Relaxed point defects in Al2ZnSnAs4 (I-4)

Each is one defect in a periodic cell, named by the atoms that it adds and removes. Nearby atoms may have rearranged, and its site needn't be the most stable one. Unless it was free, the lattice is the bulk crystal's, which may come from another functional.

One interstitial H atom (Al8As16HSn4Zn4), relaxed in r2SCAN+rVV10 with the lattice free:
33
Lattice="5.783 5.776 -0.0105 5.8119 -5.8048 -0.015 -17.3668 0.0387 -11.5056" pbc="T T T"
As -6.923 -1.565 -10.271
As -10.208 1.455 -10.057
As -10.176 -4.383 -9.995
As -12.944 -1.323 -10.02
H -7.909 -0.653 -9.543
Zn -2.862 0.015 -8.671
Al -5.779 2.939 -8.696
Al -5.708 -2.91 -8.577
Zn -8.982 0.355 -8.303
As -4.216 -1.484 -7.276
As -1.505 1.529 -7.296
As -4.295 4.276 -7.261
As -7.249 1.612 -7.235
Sn -5.737 0.035 -5.764
Al -2.863 2.916 -5.79
Al -2.865 -2.856 -5.748
Sn -0.003 0.01 -5.747
As 1.552 1.528 -4.27
As -4.234 1.571 -4.255
As -1.491 4.288 -4.294
As -1.514 -1.497 -4.216
Al 2.953 -0.002 -2.951
Zn 0.042 -2.878 -2.908
Al -2.884 0.044 -2.885
Zn 0.024 2.92 -2.927
As 4.472 -4.398 -1.562
As 1.438 -1.354 -1.578
As 7.165 -1.338 -1.572
As 4.481 1.338 -1.584
Sn 2.831 2.802 -0.156
Sn 2.942 -2.88 -0.06
Al 0.113 0.074 -0.106
Al 5.802 -0.017 -0.033
